Relaxed structures: amorphous B49Si28La23 oxynitride with 7% N

A learned potential made each cell by melting and quenching, and DFT then relaxed it at 0 K.

A cell of the glass, with its volume free (B19La9N4O58Si11), relaxed in r2SCAN+rVV10:
101
Lattice="10.9229 0 0 0 10.9229 0 0 0 10.9229" pbc="T T T"
B 8.648 0.213 0.084
O 10.533 6.737 0.143
O 5.972 7.375 0.127
O 2.466 4.578 0.241
O 5.561 4.736 0.364
O 2.886 1.303 0.51
Si 2.435 6.133 0.613
La 0.498 0.651 0.801
Si 4.363 1.265 1.106
Si 5.379 6.215 1.075
O 8.358 7.544 1.099
O 8.965 0.438 1.364
O 3.856 6.434 1.447
Si 9.764 6.802 1.58
O 9.396 5.153 1.72
O 4.969 10.837 1.684
O 0.541 2.804 1.89
O 1.489 6.308 1.909
O 4.309 2.449 2.251
O 6.268 6.14 2.415
B 5.068 9.855 2.644
B 8.947 4.446 2.785
O 9.151 3.106 2.86
La 2.33 4.089 2.889
O 4.12 8.973 2.906
B 10.608 2.688 2.986
O 10.231 7.361 3.016
O 1.077 10.406 3.063
B 5.227 2.879 3.187
La 2.038 8.128 3.313
O 6.316 9.876 3.328
O 10.52 1.3 3.488
O 6.34 2.267 3.536
O 4.856 4.138 3.679
O 8.308 5.153 3.832
Si 6.98 6.118 3.816
B 0.379 0.226 3.939
O 0.18 3.655 4.049
La 8.127 1.075 4.111
O 7.479 7.597 4.267
O 2.32 5.952 4.598
Si 6.753 9.044 4.661
O 2.842 2.795 4.768
B 5.173 4.534 4.972
O 6.043 5.608 5.032
B 10.639 3.643 5.322
O 0.172 10.892 5.289
La 9.77 7.006 5.443
O 0.714 8.335 5.361
O 7.865 9.925 5.38
O 5.475 8.774 5.588
O 9.716 2.732 5.701
O 3.393 7.707 5.704
B 2.591 6.548 5.774
B 3.274 3.317 5.896
N 4.594 3.962 6.121
O 0.11 4.689 6.152
B 4.676 7.838 6.165
Si 0.349 9.624 6.295
O 7.716 1.526 6.602
O 2.372 3.477 6.992
O 2.081 6.16 6.996
O 7.566 6.874 7.012
O 5.121 6.992 7.129
O 9.912 9.15 7.053
Si 8.942 2.417 7.156
B 6.296 6.287 7.21
Si 1.346 4.723 7.259
B 5.194 4.107 7.47
O 1.457 9.855 7.45
O 6.246 5.013 7.645
O 9.868 1.277 7.946
O 9.72 6.552 7.925
O 8.854 3.718 8.038
La 7.845 10.394 7.955
B 8.449 7.026 8.121
O 4.801 3.376 8.5
O 5.736 10.037 8.474
O 3.562 0.06 8.633
O 0.945 4.516 8.777
Si 1.962 10.666 8.811
B 4.476 9.934 8.867
B 10.717 1.537 9.042
N 1.145 1.149 9.106
N 8.109 7.848 9.23
La 10.639 8.335 9.404
La 2.895 2.909 9.544
O 3.977 8.767 9.47
La 9.856 4.427 9.967
B 2.734 8.565 10.025
N 1.725 9.572 10.113
O 10.234 2.185 10.156
O 9.427 10.334 10.166
O 7.522 0.83 10.347
O 7.638 5.501 10.435
O 2.375 7.238 10.356
B 6.733 1.921 10.622
O 7.303 3.196 10.579
Si 7.542 7.203 10.639
B 6.769 4.455 10.723
O 5.394 1.8 10.872

A cell of the glass, with its volume free (B20La9N5O58Si11), relaxed in r2SCAN+rVV10:
103
Lattice="10.8211 0 0 0 10.8211 0 0 0 10.8211" pbc="T T T"
O 7.736 7.863 0.446
La 8.259 10.563 0.402
O 6.692 2.346 0.658
O 9.182 2.854 0.779
O 10.691 0.483 1.006
O 0.791 6.125 1.191
N 5.42 5.489 1.359
N 3.93 10.547 1.5
O 9.896 9.189 1.596
B 0.093 10.057 1.636
Si 7.829 2.938 1.707
La 5.626 8.064 1.653
O 1.741 3.996 1.823
O 3.577 2.153 1.864
B 4.338 1.062 2.082
B 0.986 5.072 2.088
La 9.255 6.913 2.098
O 7.55 4.46 2.172
O 1.321 9.834 2.16
B 6.183 4.97 2.434
O 6.971 10.223 2.418
Si 2.844 9.861 2.618
B 6.737 0.662 2.792
O 5.469 1.256 2.843
N 7.867 1.661 2.85
O 7.055 7.124 3.041
O 3.302 8.309 3.002
O 0.117 5.082 3.181
O 9.759 2.892 3.608
O 2.792 5.828 3.608
O 0.834 7.63 3.628
La 3.563 3.733 3.708
O 5.742 4.733 3.713
B 8.922 1.804 3.836
Si 2.399 7.297 3.989
O 3.026 10.651 4.005
O 9.356 7.743 4.201
Si 10.611 4.02 4.394
B 10.629 8.014 4.492
N 9.103 1.009 4.979
O 5.539 10.46 4.998
O 1.118 3.435 5.15
La 7.072 6.364 5.171
Si 3.996 0.103 5.291
O 3.821 1.743 5.347
O 9.584 4.895 5.34
O 2.595 7.593 5.613
O 0.202 8.56 5.683
B 6.374 9.605 5.692
B 10.084 0.97 6.01
O 7.649 9.998 6.029
B 8.13 0.547 6.073
O 0.598 1.234 6.114
O 5.997 8.361 6.082
O 3.959 3.943 6.239
B 9.889 5.96 6.217
O 7.121 1.488 6.405
B 1.07 2.628 6.433
O 0.387 6.212 6.515
B 3.683 2.531 6.6
O 5.142 5.971 6.648
O 8.888 6.748 6.638
O 3.559 10.146 6.626
B 5.077 4.633 6.652
Si 1.322 7.586 6.69
O 6.26 3.935 6.945
O 9.326 0.481 7.089
O 2.333 2.447 7.148
O 0.069 3.221 7.297
Si 6.242 2.352 7.384
O 4.652 2.012 7.55
La 9.503 8.929 7.627
La 4.416 7.909 7.845
O 1.113 8.791 7.792
O 2.265 6.675 8.015
La 1.924 0.09 8.103
O 9.179 4.479 8.287
B 10.23 3.564 8.382
O 6.787 2.165 8.926
B 1.505 6.327 9.088
O 8.475 6.96 9.162
O 7.95 9.201 9.321
Si 8.631 5.391 9.529
O 3.572 9.745 9.539
O 10.515 10.604 9.561
O 10.507 3.037 9.67
O 0.448 6.985 9.714
O 1.566 5.141 9.849
O 5.146 6.65 9.75
B 7.969 7.997 9.942
O 4.925 3.856 10.057
O 7.194 4.902 10.061
Si 5.775 2.444 10.153
O 1.588 1.069 10.269
O 4.572 1.337 10.262
B 0.377 0.466 10.495
Si 5.659 5.342 10.534
B 0.397 5.84 10.646
Si 4.456 10.515 10.636
La 2.561 3.077 10.711
B 9.858 3.653 10.742
O 5.934 9.917 10.735
N 9.835 5.118 10.751

A cell of the glass, with its volume free (B19La9N4O58Si11), relaxed in r2SCAN+rVV10:
101
Lattice="11.0169 0 0 0 11.0169 0 0 0 11.0169" pbc="T T T"
N 3.762 5.792 -0.001
O 9.92 9.711 0.132
B 9.784 0.108 0.162
O 6.395 1.762 0.342
Si 6.871 3.333 0.278
B 6.68 0.497 0.748
O 1.629 8.815 0.869
La 10.326 3.086 0.998
O 9.263 0.713 1.207
B 3.541 2.625 1.153
B 3.432 5.13 1.155
O 1.167 0.976 1.255
O 10.92 7.413 1.336
O 4.247 3.869 1.434
O 4.365 10.17 1.51
O 9.674 5.42 1.698
B 0.576 8.622 1.727
O 6.568 3.96 1.806
B 9.762 6.763 1.806
O 6.54 0.031 2.04
N 2.335 5.401 1.999
B 5.522 10.014 2.121
O 2.933 2.187 2.3
B 1.844 1.226 2.377
O 8.756 7.495 2.359
B 5.334 3.881 2.453
O 6.067 8.905 2.776
O 0.17 9.368 2.767
La 8.748 9.763 2.815
B 2.006 4.992 3.201
O 6.155 6.548 3.185
O 9.947 3.258 3.256
B 5.524 7.695 3.291
La 8.055 5.36 3.527
O 1.732 0.81 3.652
O 5.054 3.779 3.707
O 4.347 7.826 4.063
O 9.691 0.626 4.194
O 7.782 2.501 4.275
O 1.715 4.506 4.347
Si 9.448 2.228 4.398
O 5.808 1.223 4.644
O 10.153 6.566 4.556
La 3.283 2.523 4.8
O 4.539 10.305 4.855
O 9.616 8.904 4.991
La 0.506 10.444 5.022
B 6.961 1.816 5.099
B 9.806 7.607 5.358
Si 4.361 8.774 5.352
B 5.017 0.407 5.48
O 10.022 2.751 5.794
La 10.775 4.818 6.048
O 8.273 5.376 6.062
O 1.636 1.429 6.222
O 2.995 8.752 6.228
O 5.614 8.344 6.319
O 7.351 1.623 6.414
O 6.812 10.342 6.541
O 4.509 0.953 6.591
O 3.906 3.786 6.65
N 9.561 7.265 6.846
O 2.707 6.252 6.897
B 8.39 6.355 6.98
O 0.743 8.1 6.982
B 6.311 9.183 7.136
B 7.019 0.548 7.16
Si 2.318 7.791 7.38
Si 3.507 5.016 7.581
O 10.849 0.391 7.71
Si 1.104 1.468 7.727
B 10.615 7.718 7.687
O 7.502 6.519 8.019
O 0.439 2.906 8.16
O 0.397 5.496 8.298
O 4.758 5.559 8.437
O 6.799 0.7 8.498
N 6.454 8.979 8.558
La 4.354 2.085 8.682
O 2.622 4.226 8.744
O 9.207 10.067 8.704
B 10.072 0.121 8.788
O 2.21 1.047 8.817
O 2.577 8.053 8.924
Si 0.986 4.181 9.001
O 10.645 7.968 9.088
Si 7.055 7.496 9.213
Si 6.196 10.449 9.408
O 4.662 10.859 9.547
Si 9.502 8.889 9.802
O 10.213 0.77 10.001
Si 5.081 5.517 10.037
O 5.816 4.026 10.225
O 8.291 7.94 10.168
O 6.137 6.714 10.264
O 0.78 4.24 10.58
La 1.537 6.72 10.659
O 6.973 10.519 10.831
O 8.384 3.464 10.924
La 2.721 10.646 10.912
O 3.558 2.063 10.996

A cell of the glass, with its volume free (B19La9N4O58Si11), relaxed in r2SCAN+rVV10:
101
Lattice="10.817 0 0 0 10.817 0 0 0 10.817" pbc="T T T"
O 2.285 3.48 0.641
O 0.768 6.676 0.564
O 7.633 3.488 0.698
O 9.886 4.358 0.712
O 3.821 0.893 0.981
O 5.863 4.994 1.034
O 8.613 10.693 0.954
B 8.978 3.45 1.113
O 7.812 8.007 1.144
O 1.835 9.033 1.131
B 6.549 3.963 1.511
O 4.69 9.307 1.518
Si 1.724 7.489 1.572
Si 8.374 9.34 1.846
La 5.699 7.057 1.888
La 9.599 6.414 2.048
O 9.311 2.53 2.095
O 3.169 6.821 2.084
La 0.526 10.698 2.117
Si 4.336 10.715 2.185
Si 2.356 3.414 2.253
O 9.859 8.963 2.395
O 1.094 2.418 2.651
O 6.281 3.251 2.667
O 3.685 2.783 2.945
O 5.601 0.507 2.959
O 2.065 4.813 2.96
O 7.393 5.877 3.027
O 1.147 7.038 3.11
O 7.385 9.742 3.088
O 2.983 10.701 3.129
B 2.422 6.16 3.207
Si 10.417 2.844 3.256
Si 5.055 3.227 3.72
B 6.652 10.765 3.653
O 10.378 4.246 3.958
O 10.164 1.517 4.207
O 4.776 4.75 4.274
O 9.305 6.638 4.376
N 1.133 9.993 4.441
B 2.496 10.342 4.379
O 2.974 6.288 4.546
Si 7.841 5.974 4.582
N 6.916 0.357 4.992
O 5.284 2.239 4.984
B 3.959 5.49 5.095
O 7.733 4.457 5.211
B 0.446 9.211 5.261
O 6.731 6.865 5.366
O 3.328 10.404 5.464
La 0.376 5.927 5.562
B 6.064 1.32 5.719
Si 9.775 1.452 5.774
B 7.869 10.379 5.772
O 10.59 8.434 5.976
O 4.975 8.514 6.016
O 9.134 0.006 6.096
O 8.649 2.521 6.167
O 7.626 9.126 6.232
B 8.139 3.771 6.282
O 4.051 5.52 6.457
Si 6.437 8.002 6.486
Si 3.658 9.237 6.587
O 0.284 1.709 6.688
O 2.417 8.187 6.74
O 9.17 6.058 6.802
O 5.97 1.257 7.057
O 0.375 4.045 7.294
O 4.951 3.536 7.453
B 4.73 4.847 7.476
B 0.315 2.758 7.627
O 8.032 4.202 7.626
La 3.55 1.665 7.672
B 8.832 5.348 7.909
O 0.865 6.779 7.896
B 1.994 7.556 7.946
O 3.895 10.094 7.899
N 6.664 7.704 8.115
La 9.287 8.086 8.099
N 5.179 5.617 8.626
B 5.813 6.909 8.847
O 0.314 2.382 8.965
La 6.654 2.76 9.124
O 2.769 3.479 9.125
O 9.201 5.74 9.136
O 2.682 7.733 9.084
O 1.966 0.653 9.413
O 9.52 9.786 9.454
O 8.339 1.406 9.583
O 4.914 0.945 9.697
B 0.813 1.266 9.664
La 0.764 4.963 9.701
B 4.492 5.887 9.863
La 3.567 9.521 10.123
O 5.163 7.152 10.185
Si 9.207 0.286 10.288
B 3.304 3.777 10.4
O 3.53 5.255 10.529
O 10.752 0.863 10.698
O 4.533 2.98 10.735
B 4.415 1.612 10.761

A cell of the glass, with its volume free (B20La9N5O58Si11), relaxed in r2SCAN+rVV10:
103
Lattice="11.0485 0 0 0 11.0485 0 0 0 11.0485" pbc="T T T"
O 5.634 10.121 0.224
O 8.623 2.766 0.261
O 1.955 7.705 0.375
B 0.799 6.727 0.478
O 5.684 2.215 0.577
Si 2.898 0.561 0.713
O 1.292 0.509 0.791
La 7.729 0.692 0.885
O 3.194 2.123 0.975
O 10.662 7.278 1.134
B 8.89 3.736 1.209
O 1.159 5.474 1.21
O 7.595 7.782 1.235
O 10.261 4.079 1.251
O 4.306 4.426 1.35
O 9.959 0.629 1.473
Si 4.53 2.857 1.643
Si 5.058 9.742 1.726
La 6.104 5.939 1.838
B 10.543 8.45 1.766
O 0.476 9.411 1.835
O 3.618 10.588 1.776
O 7.906 4.244 2.006
B 0.152 4.825 1.979
Si 0.25 11.027 1.974
O 4.772 8.235 2.109
B 8.376 7.869 2.401
O 9.39 8.757 2.446
O 6.254 10.419 2.587
O 7.642 1.117 3.244
N 4.898 2.444 3.19
La 2.576 8.561 3.247
O 0.19 4.866 3.311
O 8.049 7.007 3.39
O 0.77 0.251 3.469
B 6.703 0.233 3.611
O 2.223 2.031 3.831
O 5.615 5.279 3.936
B 1.325 1.156 4.347
Si 3.681 2.602 4.336
La 7.219 3.289 4.295
O 3.202 6.596 4.328
O 0.702 7.958 4.485
O 3.672 10.135 4.509
B 8.636 6.428 4.591
Si 4.298 5.504 4.819
O 6.203 0.092 4.869
O 8.366 5.165 4.875
O 9.768 9.897 4.999
N 3.421 4.082 5.106
La 1.114 5.483 5.237
Si 10.511 8.538 5.354
Si 4.64 11.039 5.38
N 9.442 7.19 5.533
O 4.167 1.557 5.554
O 0.941 1.115 5.659
O 8.507 2.087 6.09
O 4.904 5.916 6.31
O 0.314 3.447 6.689
O 6.714 3.388 6.836
La 9.39 0.028 6.864
B 9.341 6.58 6.863
O 5.162 8.193 6.887
O 0.023 8.895 6.923
O 4.787 10.544 6.921
B 8.009 3.002 6.987
Si 1.065 1.985 7.077
O 10.314 5.642 7.202
B 5.288 6.856 7.216
O 1.64 7.221 7.249
La 4.394 3.447 7.375
B 5.005 9.371 7.553
O 2.496 2.195 7.699
O 8.409 6.917 7.778
B 0.909 8.315 7.794
Si 10.394 4.139 7.873
O 8.88 3.535 7.952
O 2.771 5.215 7.963
O 0.031 1.211 8.061
B 2.479 6.508 8.111
O 5.696 6.371 8.408
N 8.46 9.323 8.404
B 8.072 7.976 8.599
O 5.048 9.453 8.921
O 1.066 8.69 9.091
O 2.91 7.182 9.247
O 0.071 3.897 9.269
O 5.67 1.07 9.553
B 8.618 10.078 9.573
O 8.901 0.369 9.659
O 4.661 3.284 9.746
B 6.086 6.764 9.689
N 7.302 7.572 9.825
Si 4.913 10.703 9.912
B 1.659 7.655 9.955
O 0.74 6.502 10.092
O 3.39 0.067 10.296
La 10.635 1.963 10.309
B 5.325 2.262 10.264
La 3.05 5.155 10.552
O 5.311 6.335 10.703
O 8.436 9.467 10.875
B 7.767 8.266 10.974

A cell of the glass, with its volume free (B19La9N4O58Si11), relaxed in r2SCAN+rVV10:
101
Lattice="11.0601 0 0 0 11.0601 0 0 0 11.0601" pbc="T T T"
O 3.126 1.124 0.024
O 7.729 5.893 0.235
La 4.075 10.074 0.439
O 6.792 2.599 0.784
B 5.446 2.901 0.773
B 8.872 10.475 0.782
O 8.343 0.667 0.876
N 4.085 5.444 1.176
O 9.273 4.43 1.333
B 8.119 5.185 1.324
O 2.364 8.707 1.719
N 10.791 2.616 1.909
O 8.894 9.773 1.935
O 4.941 3.247 2.008
O 11.046 8.871 2.08
O 5.451 0.295 2.155
B 9.666 3.443 2.243
B 4.237 4.491 2.188
B 1.201 8.226 2.206
O 7.287 5.342 2.389
O 5.018 9.097 2.548
B 9.792 8.973 2.597
B 11.041 1.674 2.843
O 1.28 6.994 2.884
B 5.459 10.286 3.008
La 3.831 7.146 3.075
O 8.888 3.169 3.339
La 6.763 1.953 3.408
O 3.856 4.762 3.473
O 0.162 0.823 3.732
O 9.275 8.391 3.721
O 0.698 4.94 3.874
Si 7.2 5.314 4
B 0.67 6.309 3.969
O 5.93 10.457 4.337
O 6.509 6.755 4.436
O 6.321 4.071 4.491
O 8.673 5.198 4.673
B 0.774 4.064 4.949
O 0.22 6.947 5.041
B 9.179 8.948 4.977
Si 9.075 3.649 5.137
O 5.148 1.675 5.201
O 10.681 3.321 5.245
O 3.333 7.349 5.393
O 8.297 2.24 5.474
O 10.112 9.738 5.514
La 4.108 3.766 5.633
Si 5.441 0.16 5.719
O 1.854 3.805 5.667
O 8.03 8.668 5.74
Si 6.914 7.5 5.837
La 10.622 0.881 6.253
O 1.557 10.645 6.418
O 4.122 10.558 6.391
O 5.614 8.128 6.547
La 0.926 8.35 6.588
O 6.586 0.177 6.826
O 7.525 6.399 6.828
Si 4.14 7.379 6.803
O 8.952 4.159 6.904
O 4.565 5.779 7.137
Si 2.863 0.023 7.231
O 2.969 1.678 7.454
Si 8.62 5.559 7.637
O 9.052 0.727 7.792
La 7.382 2.355 7.752
O 5.424 3.749 7.785
N 3.259 7.973 8.049
O 9.872 6.493 8.055
B 5.034 4.966 8.202
O 10.316 9.279 8.325
La 7.834 9.979 8.336
O 1.201 6.892 8.514
B 2.19 1.999 8.578
O 2.692 10.561 8.801
N 0.995 1.275 8.911
B 2.531 7.177 8.919
O 7.884 5.17 9.048
Si 10.923 6.461 9.337
B 1.469 11.057 9.338
O 2.705 2.915 9.498
O 5.048 5.397 9.507
O 7.104 7.383 9.611
O 6.861 0.925 9.661
Si 10.607 9.265 9.896
O 10.997 5.037 9.988
B 7.544 6.111 9.984
O 8.814 2.58 10.088
O 2.822 6.621 10.144
O 6.093 9.465 10.146
O 0.858 10.177 10.243
B 6.108 8.134 10.26
O 10.653 7.7 10.387
B 3.501 2.258 10.484
La 11.025 2.921 10.545
O 9.298 9.984 10.624
O 4.721 2.851 10.707
Si 7.702 1.668 10.792
Si 4.253 6.117 10.75
O 5.1 7.537 10.996
